Relaxed point defects in Cs2AgNbTe4 (Fddd)

Each is one defect in a periodic cell, named by the atoms that it adds and removes. Nearby atoms may have rearranged, and its site needn't be the most stable one. Unless it was free, the lattice is the bulk crystal's, which may come from another functional.

One Te vacancy (Ag8Cs16Nb8Te31), relaxed in r2SCAN+rVV10:
63
Lattice="12.812 0 0 12.812 15.0814 0 0 -7.5407 13.2874" pbc="T T T"
Cs 5.593 5.676 1.504
Cs 15.213 13.198 1.506
Cs 21.621 13.186 1.508
Cs 12.078 5.626 1.591
Te 15.328 3.398 1.687
Te 5.5 0.332 1.774
Te 11.871 0.352 1.765
Te 8.952 3.446 1.791
Te 8.692 7.88 1.786
Te 15.101 7.91 1.768
Te 18.548 10.949 1.767
Te 12.138 10.956 1.757
Nb 4.008 1.896 3.269
Ag 7.209 1.897 3.308
Nb 10.406 1.882 3.331
Ag 13.613 1.893 3.291
Ag 10.413 9.433 3.316
Nb 13.615 9.432 3.312
Ag 16.822 9.432 3.333
Nb 20.025 9.424 3.324
Te 15.358 0.363 4.818
Te 5.468 3.437 4.83
Te 8.913 0.351 4.864
Te 11.898 3.384 4.899
Te 12.139 7.884 4.851
Te 18.549 7.904 4.886
Te 15.082 10.969 4.865
Te 21.5 10.967 4.865
Cs 11.995 -1.89 5.09
Cs 15.221 5.654 5.124
Cs 5.565 -1.932 5.179
Cs 8.815 5.659 5.153
Cs 16.846 1.907 8.143
Cs 13.653 9.34 8.078
Te 13.49 -0.125 8.226
Cs 10.306 1.905 8.169
Cs 20.024 9.493 8.163
Te 10.675 -3.49 8.431
Te 7.047 -0.423 8.446
Te 13.746 4.166 8.428
Te 20.124 4.173 8.445
Te 10.296 7.21 8.431
Te 16.729 7.178 8.422
Te 3.97 -3.451 8.543
Nb 12.082 -1.674 9.697
Nb 5.545 -1.94 10.003
Ag 8.851 -1.945 9.977
Ag 12.018 5.682 9.996
Nb 15.234 5.678 9.978
Ag 18.443 5.705 10.041
Nb 21.632 5.685 9.985
Ag 14.839 -2.087 10.112
Te 7.087 -3.425 11.549
Te 16.759 -0.503 11.508
Te 10.278 4.119 11.517
Te 16.701 4.134 11.531
Te 13.76 7.237 11.517
Te 20.206 7.255 11.543
Te 10.687 -0.496 11.58
Cs 4.074 -5.711 11.783
Cs 10.515 -5.518 11.791
Cs 19.999 1.787 11.777
Cs 13.618 1.909 11.758
